Relaxed structures from a DFT study of P on O's site in Ta2O5 (C2/c)

They can include metastable forms and reference structures, such as a clean host or a free molecule. Learned potentials proposed many of the starting structures, and made any amorphous part.

A periodic cell (O119PTa48, charge +5), relaxed in r2SCAN:
168
Lattice="-12.8228 0 -0.0563 -3.7247 7.3006 -10.7666 -3.7247 -7.3006 -10.7666" pbc="T T T"
O -17.814 -0.339 -20.904
O -7.787 0.466 -20.213
O -10.587 -0.33 -19.564
O -13.093 0.264 -19.009
O -16.001 -0.285 -18.721
O -12.075 -2.101 -18.183
O -18.53 0.358 -18.207
Ta -10.387 -1.303 -17.614
Ta -16.633 1.195 -17.644
O -14.874 1.94 -17.515
Ta -6.598 -1.24 -17.39
O -8.592 -0.079 -17.404
Ta -13.108 1.183 -17.417
P -8.612 1.539 -17.229
O -17.722 -2.046 -16.892
O -17.819 2.706 -16.868
O -11.309 0.268 -16.844
O -9.844 2.257 -16.378
O -7.467 -2.591 -16.272
O -13.784 -0.254 -16.294
O -10.237 -2.165 -16.017
O -16.661 0.273 -16.045
O -12.752 -2.777 -15.496
O -6.357 -0.257 -15.459
O -12.589 2.147 -15.538
Ta -17.303 3.601 -14.991
Ta -10.922 -3.694 -14.897
Ta -17.322 -1.197 -14.896
Ta -10.937 1.12 -14.883
O -15.522 2.928 -14.897
O -9.132 -4.36 -14.807
O -15.568 -1.938 -14.832
O -9.076 0.489 -14.762
Ta -13.743 3.664 -14.763
Ta -7.372 -3.641 -14.729
Ta -13.794 -1.271 -14.737
Ta -7.316 1.041 -14.35
O -11.895 -0.354 -14.155
O -11.906 4.551 -14.172
O -5.528 -2.74 -14.143
O -5.519 2.068 -14.111
O -14.396 0.292 -13.668
O -8.001 2.741 -13.678
O -14.421 5.128 -13.655
O -14.439 -4.594 -13.646
O -8.021 -2.157 -13.564
O -17.343 -5.132 -13.361
O -10.852 2.215 -13.424
O -17.299 4.557 -13.409
O -10.919 -2.713 -13.329
O -17.335 -0.222 -13.334
O -7.02 -4.509 -12.784
O -13.426 -2.073 -12.81
O -13.358 2.788 -12.848
O -6.99 5.21 -12.81
O -7.033 0.322 -12.666
Ta -5.13 6.04 -12.268
Ta -11.605 -6.041 -12.195
Ta -5.167 -3.633 -12.197
O -16.229 -2.913 -12.164
Ta -11.565 -1.241 -12.195
Ta -5.02 1.333 -12.156
Ta -11.546 3.7 -12.244
Ta -8.072 -6.037 -12.092
O -9.821 -5.322 -12.136
Ta -14.455 -3.628 -12.075
O -9.803 -0.51 -12.09
Ta -14.338 1.247 -12.098
O -16.121 2.027 -12.149
Ta -8.008 3.679 -12.051
O -9.767 4.391 -12.14
Ta -14.44 6.095 -12.072
Ta -8.09 -1.341 -11.913
O -12.617 -4.501 -11.475
O -12.581 0.344 -11.488
O -6.144 2.795 -11.466
O -12.577 5.216 -11.485
O -6.185 -2.089 -11.42
O -15.118 -5.124 -10.958
O -15.12 -0.242 -11.029
O -8.646 2.156 -10.956
O -15.096 4.608 -10.955
O -8.693 7.049 -10.966
O -8.737 -2.798 -10.881
O -11.55 2.693 -10.693
O -5.162 5.144 -10.659
O -11.592 -7.005 -10.626
O -5.177 -4.59 -10.605
O -11.555 -2.176 -10.618
O -5.105 0.321 -10.599
O -7.662 -5.24 -10.076
O -14.09 -2.754 -10.124
O -7.666 -0.374 -10.066
O -14.063 2.103 -10.13
O -7.668 4.538 -10.112
Ta -5.829 -6.211 -9.704
Ta -5.775 -1.16 -9.552
Ta -12.209 1.22 -9.554
Ta -12.247 6.062 -9.558
Ta -12.301 -3.65 -9.525
Ta -15.098 -1.158 -9.452
Ta -5.817 3.659 -9.51
O -10.476 5.365 -9.462
Ta -15.097 -6.105 -9.403
O -10.514 -4.423 -9.409
O -4.032 -1.922 -9.413
O -10.445 0.502 -9.442
Ta -8.672 1.219 -9.364
O -4.057 2.945 -9.432
Ta -15.09 3.626 -9.394
Ta -8.706 6.084 -9.412
Ta -8.765 -3.787 -9.294
O -13.282 -5.217 -8.788
O -6.744 -2.857 -8.757
O -13.249 -0.332 -8.811
O -6.839 2.121 -8.768
O -13.286 4.538 -8.796
O -9.361 2.707 -8.251
O -2.937 -4.584 -8.216
O -9.271 -2.222 -8.196
O -2.937 0.312 -8.25
O -2.983 5.162 -8.198
O -12.283 -2.692 -7.955
O -12.233 2.177 -7.968
O -5.845 -0.287 -7.929
O -5.738 4.677 -7.945
O -5.57 -5.304 -7.844
O -14.78 -2.026 -7.481
O -8.241 -4.577 -7.414
O -8.336 0.343 -7.41
O -14.764 2.803 -7.44
Ta -6.563 -3.47 -6.96
Ta -12.892 -1.137 -6.873
Ta -12.914 3.644 -6.876
O -11.124 -0.46 -6.778
Ta -6.504 1.244 -6.822
O -11.154 4.391 -6.756
Ta -2.85 -3.506 -6.718
O -4.731 -3.026 -6.689
Ta -9.372 -1.165 -6.666
Ta -2.964 1.245 -6.655
O -4.733 1.952 -6.738
Ta -9.412 3.605 -6.644
O -13.93 0.369 -6.132
O -7.531 2.784 -6.084
O -7.477 -2.128 -6.036
O -10.01 -2.691 -5.574
O -3.602 -0.289 -5.557
O -10.055 2.137 -5.561
O -12.991 -2.191 -5.343
O -12.943 2.732 -5.282
O -6.513 0.28 -5.246
O -2.683 -2.879 -4.735
O -9.015 -0.354 -4.735
O -2.627 2.129 -4.712
Ta -13.612 1.216 -4.175
O -5.408 -1.94 -4.056
Ta -7.166 -1.174 -4.082
O -11.835 0.499 -4.091
Ta -3.637 -1.243 -3.978
Ta -10.061 1.182 -3.96
O -1.789 -0.36 -3.406
O -8.208 2.08 -3.4
O -4.303 0.273 -2.871
O -7.156 -0.251 -2.509
O -9.688 0.346 -2.045
O -12.479 -0.498 -1.434
O -2.432 0.334 -0.714

A periodic cell (O49PTa20, charge +7), relaxed in r2SCAN:
70
Lattice="6.4114 -7.3006 0.0282 -7.7548 -2.4335 5.341 -5.068 -7.3006 -5.3974" pbc="T T T"
Ta -0.729 -13.346 -4.194
Ta -3.754 -11.039 -4.195
O -5.42 -6.868 -4.069
Ta -3.739 -6.067 -3.804
O -1.767 -14.958 -3.372
O -1.713 -10.12 -3.427
O -4.24 -9.534 -3.011
O 2.013 -11.888 -2.725
O -0.751 -12.496 -2.512
O -7.149 -10.006 -2.538
O -0.73 -7.651 -2.498
O -3.337 -11.878 -2.086
O 3.197 -9.332 -2.052
O -3.265 -6.995 -2.029
Ta -1.719 -11.02 -1.762
Ta -4.255 -8.614 -1.424
Ta -7.73 -8.473 -1.415
O -5.993 -7.784 -1.381
Ta -1.375 -6.182 -1.424
O -6.042 -12.645 -1.339
Ta 2.413 -10.799 -1.266
O 0.351 -5.416 -1.329
Ta -4.329 -13.512 -1.203
Ta 2.067 -6.279 -1.199
O -2.41 -14.227 -0.702
O -8.852 -11.796 -0.708
O 0.424 -10.765 -0.75
O -2.431 -9.43 -0.744
O 3.971 -6.981 -0.66
O -2.609 -4.644 -0.657
O 1.448 -2.767 -0.353
O -4.947 -10.051 -0.28
O 1.4 -7.761 -0.186
O -4.961 -14.921 -0.102
O -7.836 -14.293 0.126
O -1.481 -2.236 0.094
O -7.814 -9.451 0.161
O -1.362 -7.098 0.19
O -1.411 -11.692 0.305
O -3.868 -12.53 0.635
O -3.951 -7.666 0.618
P -0.123 -10.976 0.713
O -10.387 -10.075 0.689
O 2.433 -5.281 0.675
O -3.954 -2.819 0.66
Ta -8.345 -10.976 1.226
Ta -2.184 -8.489 1.231
O -6.728 -6.77 1.215
O -0.409 -4.461 1.239
Ta -4.884 -10.911 1.331
O -0.337 -9.537 1.293
Ta -8.603 -6.222 1.289
Ta -2.149 -3.664 1.307
O -6.649 -11.729 1.415
Ta 1.625 -8.435 1.551
Ta -4.933 -6.404 1.667
O -5.706 -4.46 1.683
O -3.087 -10.099 1.975
O -9.555 -7.681 2.046
O -3.27 -5.227 2.023
O -5.585 -9.427 2.442
O 0.657 -7.13 2.55
O -2.197 -7.561 2.811
O -8.5 -5.157 2.786
O -4.592 -2.146 3.321
O -4.739 -6.952 3.41
Ta -2.671 -10.928 3.943
Ta -2.711 -6.009 3.949
O -0.903 -10.231 3.966
Ta -5.556 -3.467 4.385

A periodic cell (O49PTa20, charge +7), relaxed in r2SCAN:
70
Lattice="6.4114 -7.3006 0.0282 -7.7548 -2.4335 5.341 -5.068 -7.3006 -5.3974" pbc="T T T"
Ta -0.723 -13.306 -4.215
Ta -3.776 -11.027 -4.187
O -5.422 -6.839 -4.064
Ta -3.75 -6.02 -3.785
O -1.771 -14.928 -3.36
O -1.694 -10.072 -3.41
O -4.251 -9.506 -3.017
O 1.99 -11.847 -2.735
O -0.763 -12.474 -2.517
O -7.151 -9.965 -2.533
O -0.726 -7.598 -2.499
O -3.35 -11.841 -2.106
O 3.209 -9.308 -2.054
O -3.27 -6.955 -2.029
Ta -1.717 -11.003 -1.765
Ta -4.235 -8.594 -1.426
Ta -7.71 -8.425 -1.412
O -5.981 -7.745 -1.359
Ta -1.374 -6.15 -1.42
O -6.048 -12.606 -1.335
Ta 2.405 -10.765 -1.271
O 0.347 -5.373 -1.316
Ta -4.335 -13.479 -1.183
Ta 2.051 -6.256 -1.181
O 0.417 -10.707 -0.775
O -2.415 -14.188 -0.702
O -8.849 -11.755 -0.686
O -2.45 -9.387 -0.747
O 3.969 -6.954 -0.653
O -2.625 -4.612 -0.652
O -4.963 -10.014 -0.28
O 1.45 -2.732 -0.336
O 1.394 -7.738 -0.179
O -4.967 -14.896 -0.105
O -7.843 -14.255 0.124
O -1.47 -2.206 0.104
O -7.819 -9.413 0.157
O -1.353 -7.072 0.19
O -1.416 -11.654 0.288
O -3.874 -12.494 0.632
O -3.945 -7.63 0.629
P -0.123 -10.933 0.683
O -10.388 -10.029 0.708
O 2.425 -5.256 0.675
O -3.957 -2.784 0.651
Ta -8.331 -10.943 1.225
Ta -2.192 -8.447 1.235
O -6.746 -6.779 1.232
O -0.426 -4.439 1.224
Ta -4.881 -10.862 1.334
O -0.335 -9.527 1.297
Ta -8.602 -6.179 1.287
Ta -2.167 -3.629 1.318
O -6.641 -11.694 1.42
Ta 1.614 -8.391 1.582
O -5.702 -4.459 1.615
Ta -4.96 -6.381 1.665
O -3.089 -10.063 1.973
O -3.273 -5.193 2.048
O -9.567 -7.628 2.052
O -5.588 -9.393 2.449
O 0.647 -7.084 2.554
O -2.194 -7.528 2.82
O -8.482 -5.116 2.785
O -4.613 -2.13 3.307
O -4.751 -6.918 3.414
Ta -2.666 -10.9 3.948
Ta -2.715 -5.96 3.934
O -0.906 -10.195 3.981
Ta -5.558 -3.433 4.411

A periodic cell (O119PTa48, charge +7), relaxed in r2SCAN:
168
Lattice="-12.8228 0 -0.0563 -3.7247 7.3006 -10.7666 -3.7247 -7.3006 -10.7666" pbc="T T T"
O -17.827 -0.356 -20.91
O -7.81 0.451 -20.195
O -10.595 -0.349 -19.53
O -13.143 0.344 -19
O -15.961 -0.32 -18.752
O -12.077 -2.076 -18.183
O -18.508 0.301 -18.225
Ta -16.648 1.097 -17.681
Ta -10.219 -1.213 -17.6
Ta -6.707 -1.292 -17.489
O -8.453 -0.5 -17.525
O -14.916 1.923 -17.481
Ta -13.206 1.127 -17.289
O -17.669 -2.089 -16.891
O -17.807 2.69 -16.859
O -11.229 0.397 -16.85
O -7.355 -2.736 -16.328
O -13.785 -0.369 -16.316
O -16.688 0.235 -16.053
O -10.259 -2.162 -16.02
O -10.214 2.919 -15.863
O -12.758 -2.824 -15.501
O -6.397 -0.328 -15.535
O -12.696 2.066 -15.514
P -8.932 3.663 -15.475
Ta -17.312 -1.295 -14.964
Ta -10.897 -3.692 -14.925
O -9.104 0.541 -14.917
Ta -10.986 1.052 -14.883
O -15.54 2.927 -14.873
Ta -17.295 3.66 -14.944
O -9.13 -4.401 -14.826
O -15.57 -2.012 -14.815
Ta -13.768 3.672 -14.773
Ta -7.363 -3.69 -14.745
Ta -13.794 -1.374 -14.693
Ta -7.297 0.927 -14.497
O -8.076 2.861 -14.524
O -5.527 -2.795 -14.155
O -11.912 -0.425 -14.166
O -11.897 4.513 -14.208
O -5.634 2.104 -14.148
O -14.477 -4.598 -13.66
O -14.395 0.254 -13.707
O -14.424 5.149 -13.692
O -8.002 -2.149 -13.64
O -17.323 -5.159 -13.37
O -17.435 -0.23 -13.428
O -10.889 2.115 -13.378
O -17.305 4.597 -13.377
O -10.93 -2.757 -13.329
O -13.367 2.781 -12.864
O -7.032 -4.573 -12.801
O -13.447 -2.116 -12.809
O -6.99 5.155 -12.822
O -7.141 0.382 -12.744
Ta -11.543 3.643 -12.278
O -9.71 4.288 -12.257
Ta -11.616 -6.045 -12.231
Ta -5.193 -3.678 -12.212
O -16.257 -2.934 -12.16
Ta -11.566 -1.279 -12.192
Ta -5.045 1.308 -12.237
O -16.145 1.981 -12.21
Ta -5.125 6.08 -12.15
Ta -8.063 -6.104 -12.055
O -9.811 -5.385 -12.138
O -9.814 -0.531 -12.147
Ta -14.341 1.214 -12.14
Ta -14.419 6.09 -12.091
Ta -14.502 -3.669 -12.049
Ta -8.093 -1.349 -11.977
Ta -7.951 3.821 -11.752
O -12.644 -4.537 -11.494
O -6.212 -2.106 -11.471
O -12.587 0.314 -11.521
O -6.171 2.793 -11.496
O -12.565 5.199 -11.516
O -15.134 -0.261 -11.063
O -8.806 -2.831 -11.003
O -8.638 2.12 -11.035
O -15.07 4.561 -11.011
O -15.152 -5.138 -10.927
O -8.686 6.991 -10.932
O -11.59 -7.038 -10.67
O -5.129 0.307 -10.673
O -11.544 2.695 -10.7
O -5.218 -4.609 -10.612
O -11.568 -2.202 -10.611
O -5.172 5.091 -10.61
O -14.043 2.059 -10.17
O -7.732 -5.255 -10.1
O -14.114 -2.772 -10.139
O -7.683 -0.396 -10.133
O -7.707 4.534 -10.057
Ta -5.779 -1.162 -9.608
Ta -12.208 1.206 -9.569
Ta -12.22 6.037 -9.618
Ta -5.83 -6.139 -9.548
O -10.601 -4.501 -9.489
Ta -12.366 -3.662 -9.532
Ta -15.11 -1.142 -9.469
O -10.437 0.482 -9.488
Ta -5.722 3.567 -9.457
O -10.463 5.341 -9.464
Ta -15.125 -6.16 -9.383
Ta -8.893 -3.815 -9.442
O -4.04 -1.935 -9.396
Ta -8.674 1.194 -9.412
O -3.998 2.848 -9.426
Ta -15.038 3.599 -9.445
Ta -8.752 6.193 -9.262
O -13.338 -5.222 -8.765
O -6.795 -2.81 -8.815
O -13.238 -0.354 -8.824
O -6.819 2.061 -8.811
O -13.257 4.507 -8.83
O -9.347 -2.246 -8.325
O -2.927 0.304 -8.265
O -9.323 2.694 -8.302
O -2.973 5.096 -8.299
O -3.021 -4.63 -8.136
O -12.281 -2.714 -7.961
O -5.83 -0.299 -7.981
O -12.225 2.159 -7.989
O -5.823 -5.186 -7.909
O -5.818 4.574 -7.926
O -14.749 -2.022 -7.525
O -8.325 0.31 -7.463
O -14.733 2.777 -7.46
O -8.411 -4.543 -7.44
Ta -6.766 -3.688 -7.163
Ta -12.834 -1.129 -6.888
Ta -12.881 3.688 -6.915
Ta -9.317 -1.246 -6.774
O -11.076 -0.484 -6.792
Ta -6.482 1.201 -6.844
O -4.721 1.92 -6.769
O -11.114 4.367 -6.792
Ta -2.679 -3.528 -6.726
Ta -2.93 1.263 -6.68
Ta -9.339 3.631 -6.713
O -4.663 -3.434 -6.18
O -7.48 -2.121 -6.163
O -13.913 0.351 -6.138
O -7.512 2.737 -6.109
O -9.987 -2.717 -5.607
O -3.601 -0.308 -5.578
O -10.03 2.14 -5.595
O -12.956 -2.206 -5.36
O -6.415 0.197 -5.278
O -12.881 2.749 -5.295
O -9.007 -0.366 -4.755
O -2.608 -2.787 -4.748
O -2.603 2.069 -4.723
Ta -7.334 -1.133 -4.175
Ta -13.529 1.29 -4.239
O -5.401 -2.222 -4.14
O -11.812 0.465 -4.114
Ta -10.069 1.25 -3.989
Ta -3.428 -1.093 -3.939
O -1.757 -0.351 -3.396
O -8.208 2.062 -3.422
O -4.39 0.187 -2.874
O -7.172 -0.288 -2.581
O -9.684 0.333 -2.067
O -12.473 -0.507 -1.382
O -2.46 0.309 -0.696

A periodic cell (O49PTa20, charge +7), relaxed in r2SCAN:
70
Lattice="6.4114 -7.3006 0.0282 -7.7548 -2.4335 5.341 -5.068 -7.3006 -5.3974" pbc="T T T"
Ta -0.671 -13.45 -4.123
O -5.354 -6.875 -4.038
Ta -3.62 -6.053 -4.011
Ta -3.507 -11.013 -3.77
O -1.854 -14.981 -3.401
O -1.759 -10.084 -3.387
O -4.334 -9.475 -2.914
O 2.058 -11.905 -2.84
O -7.018 -9.852 -2.742
O -0.754 -7.519 -2.66
O -0.761 -12.458 -2.566
O 3.095 -9.3 -2.108
O -3.241 -6.935 -2.119
O -3.268 -11.837 -1.998
Ta -7.693 -8.432 -1.541
Ta -1.394 -6.057 -1.543
Ta -1.316 -10.952 -1.448
Ta 2.285 -10.839 -1.4
Ta -4.163 -8.44 -1.404
Ta -4.341 -13.375 -1.268
O -6.122 -12.637 -1.335
O 0.456 -10.345 -1.258
O -5.991 -7.699 -1.34
O 0.347 -5.33 -1.339
Ta 2.053 -6.101 -0.985
O -2.51 -14.295 -0.788
O -9.009 -11.943 -0.709
O -2.486 -9.406 -0.74
O 3.925 -6.956 -0.654
O -2.563 -4.545 -0.639
O 1.409 -7.764 -0.255
O -5.013 -14.877 -0.24
O 1.239 -2.913 -0.136
O -7.881 -9.528 -0.045
O -1.317 -7.05 0.022
O -1.517 -2.13 -0.022
O -7.859 -14.391 0.076
O -1.417 -11.896 0.12
O -5.091 -9.552 0.127
O -3.799 -7.437 0.476
O -3.984 -12.448 0.573
O -10.414 -10.119 0.571
O 2.459 -5.272 0.723
O -4.24 -3.068 0.732
Ta -8.469 -10.96 1.133
Ta -2.007 -8.474 1.125
Ta -1.762 -3.581 1.121
O -6.882 -6.925 1.174
Ta -8.553 -6.041 1.156
O -6.717 -11.684 1.269
Ta -4.971 -10.993 1.354
O -0.327 -9.278 1.39
O -0.208 -4.511 1.408
Ta 1.348 -8.344 1.476
Ta -5.327 -7.845 1.48
O -9.598 -7.588 1.928
O -3.191 -9.944 1.972
O -3.226 -4.766 2.12
P -4.437 -3.815 2.082
O -5.749 -9.421 2.542
O 0.64 -6.953 2.459
O -5.685 -4.559 2.457
O -2.165 -7.418 2.663
O -8.559 -5.053 2.718
O -4.52 -2.534 3.042
O -4.73 -7.159 3.188
Ta -2.738 -10.778 3.785
Ta -2.773 -6.111 3.929
O -0.996 -10.14 4.043
Ta -5.855 -3.861 4.412

A periodic cell (O119PTa48, charge +7), relaxed in r2SCAN:
168
Lattice="-12.8228 0 -0.0563 -3.7247 7.3006 -10.7666 -3.7247 -7.3006 -10.7666" pbc="T T T"
O -17.775 -0.337 -20.924
O -7.738 0.452 -20.206
O -10.564 -0.343 -19.584
O -13.109 0.334 -19.061
O -15.935 -0.261 -18.759
O -18.461 0.346 -18.268
O -12.056 -2.061 -18.219
Ta -16.578 1.208 -17.704
Ta -10.197 -1.172 -17.629
Ta -6.602 -1.168 -17.509
O -8.407 -0.474 -17.493
O -14.856 1.981 -17.531
Ta -13.089 1.206 -17.41
O -17.698 -2.104 -16.889
O -11.251 0.351 -16.896
O -17.763 2.772 -16.795
O -13.76 -0.283 -16.358
O -10.201 -2.136 -16.053
O -16.558 0.256 -16.122
O -10.173 2.693 -16.008
O -7.443 -2.289 -15.91
O -6.195 -0.154 -15.605
O -12.72 -2.757 -15.525
O -12.705 2.089 -15.512
Ta -16.951 3.731 -15.083
Ta -17.207 -1.232 -15.022
O -9.093 -4.345 -14.86
Ta -10.888 -3.641 -14.935
O -9.209 0.386 -14.927
Ta -10.926 1.246 -14.922
O -15.368 2.853 -14.853
O -15.493 -1.963 -14.829
Ta -7.308 -3.789 -14.651
Ta -13.718 -1.206 -14.746
Ta -13.599 3.7 -14.743
Ta -7.707 -0.61 -14.594
O -11.926 -0.322 -14.181
O -11.854 4.531 -14.189
O -5.537 -2.661 -14.107
O -5.619 2.586 -14.021
P -6.812 3.57 -14.04
O -14.417 -4.584 -13.676
O -14.437 0.312 -13.694
O -8.061 2.821 -13.679
O -14.393 5.172 -13.698
O -8.125 -2.152 -13.499
O -17.363 -0.134 -13.515
O -17.137 4.746 -13.544
O -17.357 -5.088 -13.441
O -10.894 -2.668 -13.37
O -10.865 2.163 -13.323
O -6.879 4.819 -13.06
O -7.093 0.13 -12.907
O -7.022 -4.468 -12.799
O -13.404 -2.065 -12.828
O -13.383 2.811 -12.822
Ta -5.026 6.147 -12.264
Ta -11.564 -6.042 -12.239
Ta -5.123 -3.591 -12.203
O -16.193 -2.889 -12.163
Ta -11.585 -1.193 -12.239
Ta -5.186 1.169 -12.192
O -16.277 1.942 -12.192
Ta -11.574 3.67 -12.246
O -9.78 -5.322 -12.104
Ta -14.415 -3.626 -12.106
O -9.793 -0.509 -12.073
Ta -14.463 1.27 -12.127
O -9.805 4.404 -12.117
Ta -14.363 6.121 -12.108
Ta -8.041 -6.016 -11.913
Ta -8.107 -1.29 -11.675
Ta -8.228 3.474 -11.686
O -12.585 -4.499 -11.492
O -12.607 0.376 -11.514
O -6.312 2.659 -11.45
O -12.574 5.232 -11.513
O -6.197 -2.119 -11.385
O -15.132 -0.261 -11.077
O -15.1 -5.117 -10.992
O -15.095 4.623 -11.014
O -8.67 7.005 -10.98
O -8.755 -2.84 -10.873
O -8.865 1.959 -10.922
O -5.207 5.049 -10.784
O -11.556 -7.015 -10.668
O -5.146 -4.634 -10.673
O -11.573 -2.154 -10.663
O -5.16 0.21 -10.66
O -11.543 2.746 -10.642
O -14.08 -2.757 -10.151
O -14.088 2.097 -10.177
O -7.654 -5.228 -10.096
O -7.731 4.489 -10.136
O -7.676 -0.356 -10.018
Ta -12.237 -3.643 -9.569
Ta -12.234 1.246 -9.627
Ta -12.197 6.068 -9.586
Ta -15.066 -6.122 -9.461
Ta -5.761 -6.112 -9.537
Ta -15.09 -1.196 -9.511
O -4.031 2.912 -9.465
Ta -15.076 3.65 -9.459
Ta -5.777 3.615 -9.54
O -10.438 5.362 -9.459
O -10.477 -4.393 -9.382
O -4.016 -1.973 -9.386
Ta -5.777 -1.281 -9.444
O -10.495 0.462 -9.386
Ta -8.697 6.153 -9.316
Ta -8.716 -3.741 -9.201
Ta -8.757 1.173 -9.129
O -13.273 -5.179 -8.796
O -13.261 -0.33 -8.849
O -6.859 2.101 -8.782
O -13.259 4.545 -8.834
O -6.81 -2.793 -8.732
O -2.929 0.314 -8.334
O -9.384 2.746 -8.26
O -2.953 -4.63 -8.215
O -9.314 -2.146 -8.244
O -2.982 5.098 -8.233
O -5.8 -5.155 -7.959
O -12.249 -2.65 -7.996
O -12.258 2.16 -8.005
O -5.817 4.629 -8.011
O -5.8 -0.239 -7.928
O -14.756 -2.025 -7.519
O -14.736 2.815 -7.495
O -8.31 -4.535 -7.377
O -8.319 0.358 -7.381
Ta -12.795 -1.045 -7.011
Ta -12.877 3.668 -6.928
Ta -6.412 -3.657 -6.821
Ta -2.772 -3.53 -6.808
O -11.059 -0.443 -6.753
Ta -6.421 1.311 -6.84
Ta -2.894 1.273 -6.78
O -4.67 2.02 -6.774
O -11.13 4.413 -6.786
O -4.617 -3.06 -6.654
Ta -9.282 -1.245 -6.621
Ta -9.351 3.726 -6.649
O -13.921 0.389 -6.174
O -7.466 -2.09 -6.089
O -7.502 2.813 -6.118
O -3.622 -0.245 -5.661
O -10.025 -2.726 -5.6
O -10.013 2.185 -5.592
O -12.948 -2.101 -5.417
O -6.448 0.323 -5.264
O -12.905 2.726 -5.324
O -2.621 2.144 -4.782
O -8.977 -0.342 -4.735
O -2.883 -2.984 -4.626
Ta -7.105 -1.156 -4.163
Ta -13.517 1.24 -4.237
O -11.79 0.502 -4.089
O -5.347 -1.881 -4.03
Ta -3.7 -0.897 -3.986
Ta -9.995 1.234 -4.017
O -1.819 -0.354 -3.424
O -8.174 2.111 -3.427
O -4.336 0.436 -2.886
O -7.147 -0.235 -2.574
O -9.659 0.37 -2.062
O -12.428 -0.427 -1.369
O -2.433 0.301 -0.76

A periodic cell (O49PTa20, charge +7), relaxed in HSE06:
70
Lattice="6.4114 -7.3006 0.0282 -7.7548 -2.4335 5.341 -5.068 -7.3006 -5.3974" pbc="T T T"
Ta -0.731 -13.505 -4.376
O -5.362 -6.791 -4.103
Ta -3.528 -6.307 -4.103
Ta -3.582 -11.017 -4.006
O -1.798 -14.868 -3.371
O -1.662 -10.126 -3.414
O -4.179 -9.45 -2.849
O -7.04 -9.894 -2.622
O -0.894 -7.547 -2.636
O -0.368 -12.517 -2.503
O -3.093 -11.827 -2.068
O 3.12 -9.452 -2.095
O -3.401 -6.85 -2.12
Ta -1.484 -10.708 -1.626
Ta -8.021 -8.592 -1.574
Ta -1.518 -6.094 -1.452
O 0.374 -10.302 -1.368
O 0.262 -5.38 -1.415
O -6.005 -12.562 -1.307
Ta -4.255 -8.51 -1.297
O -6.226 -7.34 -1.301
Ta -4.259 -13.318 -1.186
Ta 1.987 -6.108 -1.241
P -6.387 -5.786 -1.154
Ta 2.217 -10.652 -0.968
O -2.515 -14.34 -0.676
O -8.826 -11.793 -0.746
O -2.473 -9.35 -0.728
O 4.01 -7 -0.686
O -2.608 -4.524 -0.684
O -5.06 -5.293 -0.554
O -1.08 -12.343 -0.285
O -5.038 -9.88 -0.222
O 1.436 -7.602 -0.18
O 1.493 -2.777 -0.195
O -4.985 -14.726 -0.031
O -1.494 -2.249 0.032
O -7.848 -14.298 0.131
O -7.792 -9.409 0.078
O -1.476 -7.017 0.109
O -10.329 -10.122 0.485
O -3.722 -12.361 0.586
O -3.935 -7.605 0.613
O 2.49 -5.243 0.652
O -4.012 -2.723 0.712
Ta -8.367 -10.9 1.124
Ta -8.552 -6.217 1.229
O -6.659 -11.644 1.302
O -0.364 -9.191 1.332
Ta -2.115 -8.456 1.307
O -6.684 -6.764 1.298
Ta -2.01 -3.679 1.273
Ta -4.911 -10.86 1.367
O -0.279 -4.386 1.353
Ta 1.319 -8.354 1.51
Ta -4.89 -6.224 1.633
O -3.107 -10.046 1.989
O -9.698 -7.574 1.98
O -3.108 -5.175 2
O -5.605 -4.55 2.346
O -5.605 -9.455 2.51
O 0.722 -6.93 2.573
O -8.457 -5.113 2.68
O -2.113 -7.506 2.855
O -4.655 -6.96 3.347
O -4.627 -2.086 3.3
Ta -2.669 -10.982 3.855
O -0.947 -10.265 4.038
Ta -2.655 -6.007 3.985
Ta -5.629 -3.783 4.007

A periodic cell (O49PTa20, charge +6, net moment 1 μB), relaxed in HSE06:
70
Lattice="6.4114 -7.3006 0.0282 -7.7548 -2.4335 5.341 -5.068 -7.3006 -5.3974" pbc="T T T"
Ta -0.684 -13.45 -4.098
O -5.342 -6.808 -4.05
Ta -3.602 -6.012 -4.017
Ta -3.516 -10.917 -3.93
O -1.812 -14.945 -3.382
O -1.747 -10.055 -3.395
O 2.086 -11.863 -2.85
O -4.317 -9.471 -2.894
O -7.139 -9.926 -2.682
O -0.766 -12.435 -2.573
O -0.771 -7.529 -2.62
O 3.114 -9.286 -2.101
O -3.262 -6.917 -2.1
O -3.266 -11.808 -2.043
Ta -1.372 -10.949 -1.464
Ta -7.793 -8.454 -1.498
Ta -1.404 -6.048 -1.522
O -6.118 -12.671 -1.373
Ta 2.268 -10.798 -1.422
Ta -4.202 -8.422 -1.406
O -6.028 -7.771 -1.362
Ta -4.314 -13.307 -1.311
O 0.431 -10.378 -1.268
O 0.364 -5.414 -1.316
Ta 2.046 -6.243 -0.917
O -2.486 -14.239 -0.746
O -8.89 -11.857 -0.746
O -2.502 -9.395 -0.724
O -2.587 -4.528 -0.672
O 3.965 -6.959 -0.65
O -4.958 -14.82 -0.214
O 1.442 -2.732 -0.172
O 1.509 -7.85 -0.13
O -1.375 -7.024 0.047
O -1.56 -2.121 0.011
O -7.884 -14.372 0.075
O -1.431 -11.873 0.118
O -7.84 -9.47 0.054
O -5.079 -9.566 0.153
O -3.849 -7.469 0.516
O -3.971 -12.426 0.563
O -10.348 -10.049 0.601
O 2.45 -5.256 0.704
O -4.214 -3.16 0.766
Ta -2.025 -8.466 1.131
Ta -8.441 -10.952 1.177
O -6.841 -6.864 1.206
Ta -8.541 -6.031 1.15
Ta -1.847 -3.55 1.162
O -6.69 -11.666 1.294
O -0.225 -4.388 1.328
Ta -4.935 -10.992 1.364
O -0.346 -9.267 1.383
P -4.575 -4.566 1.431
Ta -5.357 -7.894 1.528
Ta 1.35 -8.456 1.665
O -3.183 -9.954 2.005
O -9.568 -7.57 1.954
O -3.206 -5.007 1.992
O 0.66 -6.946 2.463
O -5.661 -4.492 2.456
O -5.758 -9.462 2.569
O -2.162 -7.471 2.693
O -8.572 -5.047 2.713
O -4.733 -7.206 3.185
O -4.61 -2.117 3.318
Ta -2.684 -10.793 3.81
Ta -2.777 -6.134 3.933
O -0.947 -10.181 4.048
Ta -5.617 -3.615 4.297
